Relaxed surfaces of MoV2 (I4/mmm)

Miller indices refer to the conventional cell with roughly a = 3.0 Å, c = 9.1 Å. A slab's termination, or an adsorbate's site, needn't be the most stable one. Unless it was free, the lattice is the bulk crystal's, which may come from another functional.

A (110) slab (7 Mo and 14 V atoms), relaxed in r2SCAN:
21
Lattice="4.2913 0 0 -2.1456 4.5427 0 0 0 27.4538" pbc="T T F"
Mo 0 0 7.286
V 2.146 1.477 7.43
V 0 3.066 7.43
Mo 2.146 0 9.435
V 0 1.505 9.426
V 2.146 3.037 9.426
Mo 0 0 11.582
V 2.146 1.513 11.59
V 0 3.03 11.59
Mo 2.146 0 13.727
V 0 1.509 13.727
V 2.146 3.034 13.727
Mo 0 0 15.872
V 2.146 1.513 15.864
V 0 3.03 15.864
Mo 2.146 0 18.018
V 0 1.505 18.028
V 2.146 3.037 18.028
V 2.146 1.477 20.023
V 0 3.066 20.023
Mo 0 0 20.168

A (103) slab (7 Mo and 14 V atoms), relaxed in r2SCAN:
21
Lattice="3.0344 0 0 -1.5172 6.4306 0 0 0 27.4482" pbc="T T F"
Mo 1.517 2.173 7.29
V 0 0.021 7.419
V 0 4.173 7.398
V 1.517 4.236 9.438
Mo 0 6.426 9.423
V 0 2.126 9.452
V 1.517 2.12 11.6
Mo 0 4.271 11.582
V 1.517 6.405 11.583
Mo 0 2.123 13.724
V 1.517 4.271 13.721
V 0 6.405 13.727
V 1.517 2.126 15.848
V 0 4.271 15.865
Mo 1.517 6.405 15.866
V 1.517 0.009 18.01
V 0 2.119 17.996
Mo 1.517 4.25 18.025
V 0 4.224 20.029
V 0 0.072 20.05
Mo 1.517 2.072 20.158

A (001) slab (3 Mo and 6 V atoms), relaxed in r2SCAN:
9
Lattice="3.0344 0 0 0 3.0344 0 0 0 26.6838" pbc="T T F"
V 0 0 7.423
Mo 1.517 1.517 8.759
V 0 0 10.303
V 1.517 1.517 11.836
Mo 0 0 13.342
V 1.517 1.517 14.847
V 0 0 16.381
Mo 1.517 1.517 17.924
V 0 0 19.261

A (101) slab (5 Mo and 10 V atoms), relaxed in r2SCAN:
15
Lattice="3.0344 0 0 -1.5172 4.7893 0 0 0 28.0143" pbc="T T F"
V 1.517 0.775 7.501
Mo 1.517 3.797 8.183
V 0 1.81 9.205
V 0 4.744 10.194
Mo 1.517 2.868 11.107
V 0 0.958 12.1
V 0 3.815 13.05
Mo 1.517 1.906 14.007
V 1.517 4.786 14.964
V 0 2.853 15.915
Mo 1.517 0.943 16.908
V 1.517 3.857 17.82
V 0 2.001 18.81
Mo 1.517 0.014 19.832
V 1.517 3.036 20.514

A (102) slab (10 Mo and 20 V atoms), relaxed in r2SCAN:
30
Lattice="3.0344 0 0 0 10.9258 0 0 0 26.7812" pbc="T T F"
V 0 4.835 7.515
Mo 1.517 2.972 7.74
V 0 0.845 8.289
V 1.517 9.624 8.617
Mo 0 7.638 8.888
V 1.517 5.45 9.397
V 0 3.358 9.88
Mo 1.517 1.247 10.257
V 0 10.03 10.658
V 1.517 7.971 11.053
Mo 0 5.919 11.474
V 1.517 3.792 11.945
V 0 1.656 12.357
Mo 1.517 10.467 12.778
V 0 8.379 13.195
V 1.517 6.295 13.586
Mo 0 4.207 14.003
V 1.517 2.092 14.424
V 0 10.881 14.836
Mo 1.517 8.755 15.307
V 0 6.702 15.728
V 1.517 4.643 16.123
Mo 0 2.501 16.525
V 1.517 0.39 16.901
V 0 9.224 17.385
Mo 1.517 7.035 17.893
V 0 5.05 18.165
V 1.517 2.903 18.492
Mo 0 0.776 19.041
V 1.517 9.839 19.266

A (105) slab (10 Mo and 20 V atoms), relaxed in r2SCAN:
30
Lattice="3.0344 0 0 -1.5172 8.8421 0 0 0 29.6411" pbc="T T F"
V 0 1.702 7.525
Mo 1.517 3.673 7.853
V 0 5.598 8.383
V 1.517 7.64 8.861
Mo 1.517 1.029 9.351
V 0 3.097 9.954
V 1.517 5.142 10.425
Mo 0 7.233 10.879
V 0 0.487 11.43
V 1.517 2.564 12
Mo 0 4.663 12.511
V 1.517 6.745 12.993
V 0 8.814 13.511
Mo 0 2.055 14.044
V 1.517 4.144 14.56
V 0 6.224 15.081
Mo 1.517 8.312 15.597
V 1.517 1.554 16.131
V 0 3.622 16.648
Mo 1.517 5.704 17.131
V 0 7.804 17.642
V 0 1.039 18.211
Mo 1.517 3.134 18.762
V 0 5.226 19.216
V 1.517 7.271 19.687
Mo 1.517 0.496 20.29
V 0 2.728 20.78
V 1.517 4.77 21.258
Mo 0 6.694 21.788
V 1.517 8.665 22.116

A (213) slab (10 Mo and 20 V atoms), relaxed in r2SCAN:
30
Lattice="5.0239 0 0 0.9164 6.7229 0 0 0 25.7295" pbc="T T F"
Mo 4.296 1.372 7.427
V 2.763 3.529 7.53
V 1.35 5.925 7.492
Mo 4.097 5.546 8.482
V 1.866 1.068 8.58
V 0.458 3.327 8.592
V 1.805 5.217 9.731
V 4.592 0.715 9.76
Mo 3.215 2.948 9.773
Mo 2.295 0.346 11.013
V 0.92 2.59 11.048
V 4.554 4.852 11.008
Mo 2.272 4.475 12.237
V 3.66 2.231 12.256
V 5.936 6.711 12.259
Mo 1.361 1.878 13.493
V 4.998 4.122 13.473
V 3.638 6.364 13.471
V 4.103 1.501 14.721
V 2.713 3.763 14.682
Mo 1.339 6.007 14.716
V 1.828 1.135 15.999
Mo 5.442 3.405 15.956
V 4.065 5.637 15.97
V 3.175 3.026 17.137
V 1.767 5.284 17.149
Mo 4.56 0.807 17.247
V 2.283 0.427 18.238
V 0.87 2.823 18.199
Mo 4.361 4.98 18.303
